Relaxed structures: P63/mmc Ti2AlC(0001) on P2/c YTaO4(010)

10 cells of Ti2AlC(0001) on 3 of YTaO4(010), with [14-50] along [10-1]; the film is strained by +4.0% and −4.0% in the plane and +0.2% along its normal. The learned potential PET-MAD placed the film on the substrate, for up to three pairs of terminations. DFT then relaxed up to 6 Å on each side of the interface, with the rest of the substrate held and the rest of the film rigid, and the same atoms of each slab alone.

The interface (20 Al, 20 C, 96 O, 24 Ta, 40 Ti and 24 Y atoms), relaxed in r2SCAN+rVV10:
224
Lattice="5.7097 5.2583 0 -9.615 5.2583 0 0 0 48" pbc="T T F"
O -3.381 2.405 7.108
O 1.727 2.405 7.108
O -5.933 5.491 7.109
O -0.825 5.491 7.109
O 4.283 5.491 7.109
O -2.779 7.664 7.108
Y -4.659 3.946 8.064
Y 0.45 3.946 8.064
Y -4.057 9.204 8.064
Ta -2.406 1.316 8.222
Ta -6.913 6.575 8.222
Ta -1.805 6.575 8.222
O -1.04 2.553 8.969
O -8.276 5.336 8.966
O -3.168 5.336 8.966
O 1.941 5.336 8.966
O -5.547 7.811 8.969
O -0.439 7.811 8.969
O -3.428 2.687 9.772
O 1.681 2.687 9.772
O -5.889 5.2 9.773
O -0.781 5.2 9.773
O 4.328 5.2 9.773
O -2.826 7.945 9.772
Ta -7.212 3.943 10.467
Ta -2.104 3.943 10.467
Ta 3.005 3.943 10.467
Y 0.15 1.316 10.82
Y -4.356 6.574 10.82
Y 0.752 6.574 10.82
O -0.931 3.128 11.655
O -8.385 4.76 11.653
O -3.277 4.76 11.653
O 1.831 4.76 11.653
O -5.438 8.386 11.655
O -0.33 8.386 11.655
O -3.585 2.107 12.558
O 1.523 2.107 12.558
O -5.729 5.78 12.558
O -0.621 5.78 12.558
O 4.488 5.78 12.558
O -2.984 7.366 12.558
Y -4.657 3.944 13.385
Y 0.451 3.944 13.385
Y -4.056 9.202 13.385
Ta -2.404 1.315 13.771
Ta -6.911 6.573 13.771
Ta -1.802 6.573 13.771
O -1.073 2.59 14.492
O -8.242 5.298 14.492
O -3.134 5.298 14.492
O 1.975 5.298 14.492
O -5.579 7.848 14.492
O -0.471 7.848 14.492
O -3.434 2.669 15.167
O 1.674 2.669 15.167
O -5.88 5.219 15.167
O -0.772 5.219 15.167
O 4.337 5.219 15.167
O -2.833 7.927 15.167
Ta -7.211 3.944 15.887
Ta -2.103 3.944 15.887
Ta 3.005 3.944 15.887
Y 0.15 1.315 16.274
Y -4.356 6.573 16.274
Y 0.752 6.573 16.274
O -0.921 3.151 17.101
O -8.393 4.736 17.101
O -3.285 4.736 17.101
O 1.823 4.736 17.101
O -5.428 8.409 17.101
O -0.32 8.409 17.101
O -3.585 2.107 17.989
O 1.523 2.107 17.989
O -5.729 5.78 17.989
O -0.621 5.78 17.989
O 4.488 5.78 17.989
O -2.984 7.366 17.989
Y -4.657 3.944 18.816
Y 0.451 3.944 18.816
Y -4.056 9.202 18.816
Ta -2.404 1.315 19.203
Ta -6.911 6.573 19.203
Ta -1.802 6.573 19.203
O -1.073 2.59 19.924
O -8.242 5.298 19.924
O -3.134 5.298 19.924
O 1.975 5.298 19.924
O -5.579 7.848 19.924
O -0.471 7.848 19.924
O -3.434 2.669 20.598
O 1.674 2.669 20.598
O -5.88 5.219 20.598
O -0.772 5.219 20.598
O 4.337 5.219 20.598
O -2.833 7.927 20.598
Ta -7.211 3.944 21.319
Ta -2.103 3.944 21.319
Ta 3.005 3.944 21.319
Y 0.15 1.315 21.706
Y -4.356 6.573 21.706
Y 0.752 6.573 21.706
O -0.921 3.151 22.533
O -8.393 4.736 22.533
O -3.285 4.736 22.533
O 1.823 4.736 22.533
O -5.428 8.409 22.533
O -0.32 8.409 22.533
O 1.514 2.078 23.384
O -5.725 5.751 23.407
O -0.598 5.843 23.44
O -2.988 7.338 23.367
O -3.618 2.072 23.471
O 4.485 5.838 23.457
Y 0.423 3.958 24.208
Y -4.055 9.207 24.229
Y -4.676 3.916 24.296
Ta -6.935 6.519 24.592
Ta -1.839 6.596 24.638
Ta 3.287 6.576 24.694
O -5.622 7.817 25.301
O -1.099 2.633 25.405
O -8.262 5.329 25.417
O -3.099 5.254 25.369
O 1.952 5.267 25.415
O -0.548 7.854 25.503
O 1.629 2.719 25.894
O -2.961 7.986 25.85
O -5.892 5.14 25.999
O -0.774 5.194 25.978
O 4.324 5.177 26.01
O -3.458 2.673 26.074
Ta 2.986 3.849 26.694
Y -4.332 6.528 26.804
Y 0.146 1.382 26.893
Ta -2.002 3.919 26.895
Y 0.687 6.574 26.885
Ta -1.622 9.211 26.942
O -5.358 8.187 27.904
O -3.248 9.988 27.974
O -3.389 4.819 28.129
O -1.707 2.283 28.157
O 2.535 5.04 28.206
O -2.008 7.536 28.158
Ti -3.679 8.385 29.432
Ti -3.297 3.106 29.523
Ti -0.306 3.092 29.542
Ti 2.807 3.106 29.494
Ti -8.05 5.645 29.532
Ti -1.976 5.75 29.482
Ti 4.032 5.806 29.542
Ti -0.653 8.234 29.544
Ti -5.021 5.552 29.568
Ti 1.118 5.636 29.644
C -0.09 1.317 30.644
C 4.29 3.981 30.616
C -6.597 6.568 30.638
C -3.591 6.579 30.629
C -4.885 3.921 30.712
C 1.229 3.921 30.711
C -1.853 3.952 30.692
C -0.511 6.554 30.725
C 2.547 6.582 30.735
C -2.249 9.191 30.684
Ti 1.391 2.177 31.815
Ti -6.491 4.819 31.839
Ti -3.408 4.838 31.837
Ti -2.12 7.448 31.83
Ti -5.157 7.467 31.772
Ti -3.867 10.093 31.792
Ti -1.672 2.203 31.855
Ti -0.381 4.823 31.856
Ti 2.717 4.807 31.867
Ti 0.97 7.454 31.858
Al -3.22 3.069 34.096
Al -0.155 3.069 34.096
Al 2.909 3.069 34.096
Al -8.028 5.698 34.096
Al -4.963 5.698 34.096
Al -1.898 5.698 34.096
Al 1.167 5.698 34.096
Al 4.232 5.698 34.096
Al -3.641 8.328 34.096
Al -0.576 8.328 34.096
Ti -1.641 2.193 36.35
Ti 1.424 2.193 36.35
Ti -6.448 4.822 36.35
Ti -3.383 4.822 36.35
Ti -0.318 4.822 36.35
Ti 2.747 4.823 36.35
Ti -5.126 7.452 36.35
Ti -2.061 7.452 36.35
Ti 1.004 7.452 36.35
Ti -3.803 10.081 36.35
C -0.045 1.313 37.499
C -4.853 3.942 37.499
C -1.788 3.942 37.499
C 1.277 3.942 37.499
C -6.595 6.571 37.499
C -3.53 6.571 37.499
C -0.465 6.571 37.499
C 2.599 6.571 37.499
C -5.273 9.201 37.499
C -2.208 9.2 37.499
Ti -3.259 3.065 38.656
Ti -0.194 3.065 38.656
Ti 2.871 3.065 38.656
Ti -8.067 5.694 38.656
Ti -5.002 5.694 38.656
Ti -1.937 5.694 38.656
Ti 1.128 5.694 38.656
Ti 4.193 5.694 38.656
Ti -3.68 8.323 38.656
Ti -0.615 8.323 38.656
Al -1.695 2.192 40.894
Al 1.37 2.192 40.894
Al -6.503 4.821 40.894
Al -3.438 4.821 40.894
Al -0.373 4.821 40.894
Al 2.692 4.821 40.894
Al -5.18 7.45 40.894
Al -2.115 7.45 40.894
Al 0.95 7.45 40.894
Al -3.858 10.079 40.894

The strained slab of P63/mmc Ti2AlC(0001) alone (20 Al, 20 C and 40 Ti atoms), relaxed in r2SCAN+rVV10:
80
Lattice="5.7097 5.2583 0 -9.615 5.2583 0 0 0 25.6" pbc="T T F"
Ti -3.46 3.034 7.12
Ti -0.395 3.034 7.12
Ti 2.669 3.034 7.12
Ti -8.268 5.663 7.12
Ti -5.203 5.663 7.12
Ti -2.138 5.663 7.12
Ti 0.927 5.663 7.12
Ti 3.992 5.663 7.12
Ti -3.881 8.292 7.12
Ti -0.815 8.292 7.12
C -0.242 1.284 8.241
C -5.049 3.913 8.241
C -1.985 3.913 8.241
C 1.08 3.913 8.241
C 4.145 3.913 8.241
C -6.792 6.542 8.241
C -3.727 6.542 8.241
C -0.662 6.542 8.241
C 2.403 6.542 8.241
C -2.405 9.171 8.241
Ti -1.839 2.163 9.413
Ti 1.225 2.163 9.413
Ti -6.647 4.792 9.413
Ti -3.582 4.792 9.413
Ti -0.517 4.792 9.413
Ti 2.548 4.792 9.413
Ti -5.325 7.421 9.413
Ti -2.26 7.421 9.413
Ti 0.805 7.421 9.413
Ti -4.002 10.05 9.413
Al -3.385 3.042 11.68
Al -0.32 3.042 11.68
Al 2.744 3.042 11.68
Al -8.193 5.671 11.68
Al -5.128 5.671 11.68
Al -2.063 5.671 11.68
Al 1.002 5.671 11.68
Al 4.067 5.671 11.68
Al -3.806 8.3 11.68
Al -0.741 8.3 11.68
Ti -1.806 2.166 13.934
Ti 1.259 2.166 13.934
Ti -6.613 4.795 13.934
Ti -3.548 4.795 13.934
Ti -0.483 4.795 13.934
Ti 2.582 4.795 13.934
Ti -5.291 7.425 13.934
Ti -2.226 7.425 13.934
Ti 0.839 7.425 13.934
Ti -3.968 10.054 13.934
C -0.21 1.286 15.082
C -5.018 3.915 15.082
C -1.953 3.915 15.082
C 1.112 3.915 15.082
C 4.177 3.915 15.082
C -6.76 6.544 15.082
C -3.695 6.544 15.082
C -0.63 6.544 15.082
C 2.434 6.544 15.082
C -2.373 9.173 15.082
Ti -3.424 3.038 16.24
Ti -0.359 3.038 16.24
Ti 2.706 3.038 16.24
Ti -8.232 5.667 16.24
Ti -5.167 5.667 16.24
Ti -2.102 5.667 16.24
Ti 0.963 5.667 16.24
Ti 4.028 5.667 16.24
Ti -3.845 8.296 16.24
Ti -0.78 8.296 16.24
Al -1.86 2.165 18.478
Al 1.205 2.165 18.478
Al -6.668 4.794 18.478
Al -3.603 4.794 18.478
Al -0.538 4.794 18.478
Al 2.527 4.794 18.478
Al -5.345 7.423 18.478
Al -2.28 7.423 18.478
Al 0.785 7.423 18.478
Al -4.023 10.052 18.478

The interface (20 Al, 20 C, 96 O, 24 Ta, 40 Ti and 24 Y atoms), relaxed in r2SCAN+rVV10:
224
Lattice="5.7097 5.2583 0 -9.615 5.2583 0 0 0 48" pbc="T T F"
O -3.381 2.405 6.976
O 1.727 2.405 6.976
O -5.933 5.491 6.978
O -0.825 5.491 6.978
O 4.283 5.491 6.978
O -2.779 7.664 6.976
Y -4.659 3.946 7.932
Y 0.45 3.946 7.932
Y -4.057 9.204 7.932
Ta -2.406 1.316 8.09
Ta -6.913 6.575 8.09
Ta -1.805 6.575 8.09
O -1.04 2.553 8.837
O -8.276 5.336 8.835
O -3.168 5.336 8.835
O 1.941 5.336 8.835
O -5.547 7.811 8.837
O -0.439 7.811 8.837
O -3.428 2.687 9.641
O 1.681 2.687 9.641
O -5.889 5.2 9.641
O -0.781 5.2 9.641
O 4.328 5.2 9.641
O -2.826 7.945 9.641
Ta -7.212 3.943 10.335
Ta -2.104 3.943 10.335
Ta 3.005 3.943 10.335
Y 0.15 1.316 10.689
Y -4.356 6.574 10.689
Y 0.752 6.574 10.689
O -0.931 3.128 11.523
O -8.385 4.76 11.521
O -3.277 4.76 11.521
O 1.831 4.76 11.521
O -5.438 8.386 11.523
O -0.33 8.386 11.523
O -3.585 2.107 12.426
O 1.523 2.107 12.426
O -5.729 5.78 12.426
O -0.621 5.78 12.426
O 4.488 5.78 12.426
O -2.984 7.366 12.426
Y -4.657 3.944 13.253
Y 0.451 3.944 13.253
Y -4.056 9.202 13.253
Ta -2.404 1.315 13.639
Ta -6.911 6.573 13.639
Ta -1.802 6.573 13.639
O -1.073 2.59 14.36
O -8.242 5.298 14.36
O -3.134 5.298 14.36
O 1.975 5.298 14.36
O -5.579 7.848 14.36
O -0.471 7.848 14.36
O -3.434 2.669 15.035
O 1.674 2.669 15.035
O -5.88 5.219 15.035
O -0.772 5.219 15.035
O 4.337 5.219 15.035
O -2.833 7.927 15.035
Ta -7.211 3.944 15.756
Ta -2.103 3.944 15.756
Ta 3.005 3.944 15.756
Y 0.15 1.315 16.142
Y -4.356 6.573 16.142
Y 0.752 6.573 16.142
O -0.921 3.151 16.969
O -8.393 4.736 16.969
O -3.285 4.736 16.969
O 1.823 4.736 16.969
O -5.428 8.409 16.969
O -0.32 8.409 16.969
O -3.585 2.107 17.858
O 1.523 2.107 17.858
O -5.729 5.78 17.858
O -0.621 5.78 17.858
O 4.488 5.78 17.858
O -2.984 7.366 17.858
Y -4.657 3.944 18.685
Y 0.451 3.944 18.685
Y -4.056 9.202 18.685
Ta -2.404 1.315 19.071
Ta -6.911 6.573 19.071
Ta -1.802 6.573 19.071
O -1.073 2.59 19.792
O -8.242 5.298 19.792
O -3.134 5.298 19.792
O 1.975 5.298 19.792
O -5.579 7.848 19.792
O -0.471 7.848 19.792
O -3.434 2.669 20.467
O 1.674 2.669 20.467
O -5.88 5.219 20.467
O -0.772 5.219 20.467
O 4.337 5.219 20.467
O -2.833 7.927 20.467
Ta -7.211 3.944 21.188
Ta -2.103 3.944 21.188
Ta 3.005 3.944 21.188
Y 0.15 1.315 21.574
Y -4.356 6.573 21.574
Y 0.752 6.573 21.574
O -0.921 3.151 22.401
O -8.393 4.736 22.401
O -3.285 4.736 22.401
O 1.823 4.736 22.401
O -5.428 8.409 22.401
O -0.32 8.409 22.401
O -3.568 2.111 23.278
O 1.505 2.058 23.336
O -5.757 5.785 23.268
O -0.616 5.777 23.301
O 4.494 5.797 23.299
O -2.974 7.377 23.294
Y 0.454 3.913 24.109
Y -4.689 3.953 24.133
Y -4.027 9.227 24.124
Ta -2.393 1.346 24.496
Ta -6.898 6.518 24.543
Ta -1.799 6.577 24.492
O -3.126 5.321 25.221
O 1.996 5.302 25.198
O -5.587 7.863 25.21
O -1.091 2.612 25.264
O -8.226 5.267 25.3
O -0.499 7.818 25.256
O -3.502 2.72 25.847
O -5.79 5.194 25.836
O 1.62 2.752 25.91
O -0.754 5.149 25.925
O 4.408 5.183 25.899
O -2.865 7.971 25.931
Ta -2.187 3.974 26.627
Ta 3.025 3.959 26.557
Ta -1.477 9.146 26.762
Y 0.754 6.507 26.891
Y -4.372 6.636 26.894
Y 0.186 1.343 27.007
O -5.717 3.131 27.762
O -3.345 4.888 27.848
O 2.265 5.107 27.845
O -7.487 5.495 27.793
O -1.649 2.664 27.878
O -5.785 8.108 27.861
Al -2.71 8.079 29.53
Al -7.314 5.503 29.622
Al 0.216 8.074 29.595
Al -1.978 2.606 29.701
Al -3.621 5.208 29.684
Al 2.199 5.342 29.68
Al -0.657 5.399 29.691
Al -5.72 8.063 29.704
Al 0.875 2.695 29.797
Al 5.233 5.344 29.793
Ti -5.458 4.49 31.799
Ti -4.115 7.11 31.808
Ti 1.989 7.108 31.783
Ti -2.309 4.455 31.866
Ti 0.697 4.456 31.916
Ti 3.734 4.486 31.883
Ti -7.204 7.117 31.892
Ti -1.084 7.107 31.857
Ti -2.813 9.738 31.883
Ti -0.61 1.836 31.958
C -3.847 3.599 32.963
C -5.583 6.225 32.981
C -2.527 6.225 33.006
C 0.539 6.238 33.015
C 3.587 6.229 33.04
C -4.27 8.845 33.024
C -1.199 8.858 32.996
C 0.967 0.961 33.079
C -0.77 3.596 33.074
C 2.288 3.594 33.067
Ti -4 5.337 34.13
Ti 0.395 7.987 34.137
Ti -2.279 2.72 34.167
Ti 0.82 2.714 34.216
Ti -7.043 5.337 34.165
Ti 5.191 5.33 34.194
Ti -0.929 5.362 34.176
Ti 2.124 5.363 34.181
Ti -5.728 7.959 34.169
Ti -2.673 7.971 34.157
Al -0.711 1.841 36.443
Al -5.519 4.47 36.443
Al -2.454 4.47 36.443
Al 0.611 4.47 36.443
Al 3.676 4.47 36.443
Al -7.261 7.1 36.443
Al -4.196 7.1 36.443
Al -1.131 7.1 36.443
Al 1.934 7.1 36.443
Al -2.874 9.729 36.443
Ti -2.284 2.716 38.704
Ti 0.781 2.716 38.704
Ti -7.092 5.345 38.704
Ti -4.027 5.345 38.704
Ti -0.962 5.345 38.704
Ti 2.103 5.345 38.704
Ti 5.168 5.345 38.704
Ti -5.769 7.974 38.704
Ti -2.704 7.974 38.704
Ti 0.36 7.974 38.704
C 0.931 0.965 39.854
C -3.876 3.594 39.854
C -0.811 3.594 39.854
C 2.254 3.594 39.854
C -5.619 6.223 39.854
C -2.554 6.223 39.854
C 0.511 6.223 39.854
C 3.576 6.223 39.854
C -4.296 8.852 39.854
C -1.231 8.852 39.854
Ti -0.665 1.843 41.003
Ti -5.473 4.472 41.003
Ti -2.408 4.472 41.003
Ti 0.657 4.472 41.003
Ti 3.722 4.472 41.003
Ti -7.215 7.101 41.003
Ti -4.151 7.101 41.003
Ti -1.086 7.101 41.003
Ti 1.979 7.101 41.003
Ti -2.828 9.73 41.003

The strained slab of P63/mmc Ti2AlC(0001) alone (20 Al, 20 C and 40 Ti atoms), relaxed in r2SCAN+rVV10:
80
Lattice="5.7097 5.2583 0 -9.615 5.2583 0 0 0 25.6" pbc="T T F"
Al -2.165 2.72 7.124
Al 0.9 2.72 7.124
Al -6.972 5.349 7.124
Al -3.907 5.349 7.124
Al -0.842 5.349 7.124
Al 2.222 5.349 7.124
Al 5.287 5.349 7.124
Al -5.651 7.978 7.124
Al -2.585 7.978 7.124
Al 0.48 7.978 7.124
Ti -0.601 1.837 9.345
Ti -5.409 4.466 9.345
Ti -2.344 4.466 9.345
Ti 0.721 4.466 9.345
Ti 3.786 4.466 9.345
Ti -7.151 7.095 9.345
Ti -4.086 7.096 9.344
Ti -1.021 7.095 9.345
Ti 2.044 7.095 9.344
Ti -2.764 9.725 9.344
C 0.995 0.958 10.508
C -3.812 3.587 10.508
C -0.747 3.587 10.508
C 2.318 3.587 10.508
C -5.555 6.216 10.508
C -2.49 6.216 10.508
C 0.575 6.216 10.508
C 3.64 6.217 10.508
C -4.233 8.846 10.508
C -1.168 8.846 10.508
Ti -2.22 2.708 11.647
Ti 0.845 2.708 11.647
Ti -7.027 5.338 11.647
Ti -3.962 5.338 11.647
Ti -0.898 5.338 11.647
Ti 2.167 5.338 11.647
Ti 5.232 5.338 11.647
Ti -5.705 7.967 11.647
Ti -2.64 7.967 11.647
Ti 0.425 7.967 11.647
Al -0.665 1.834 13.919
Al -5.473 4.463 13.919
Al -2.408 4.463 13.919
Al 0.657 4.463 13.919
Al 3.722 4.463 13.919
Al -7.215 7.093 13.919
Al -4.15 7.093 13.919
Al -1.085 7.093 13.919
Al 1.98 7.093 13.919
Al -2.828 9.722 13.919
Ti -2.238 2.708 16.18
Ti 0.827 2.708 16.18
Ti -7.046 5.338 16.18
Ti -3.981 5.338 16.18
Ti -0.916 5.338 16.18
Ti 2.149 5.338 16.18
Ti 5.214 5.338 16.18
Ti -5.723 7.967 16.18
Ti -2.659 7.967 16.18
Ti 0.406 7.967 16.18
C 0.977 0.958 17.33
C -3.83 3.587 17.33
C -0.765 3.587 17.33
C 2.3 3.587 17.33
C -5.573 6.216 17.33
C -2.508 6.216 17.33
C 0.557 6.216 17.33
C 3.622 6.216 17.33
C -4.25 8.845 17.33
C -1.186 8.845 17.33
Ti -0.62 1.836 18.479
Ti -5.427 4.465 18.479
Ti -2.362 4.465 18.479
Ti 0.703 4.465 18.479
Ti 3.768 4.465 18.479
Ti -7.17 7.094 18.479
Ti -4.105 7.094 18.479
Ti -1.04 7.094 18.479
Ti 2.025 7.094 18.479
Ti -2.782 9.723 18.479
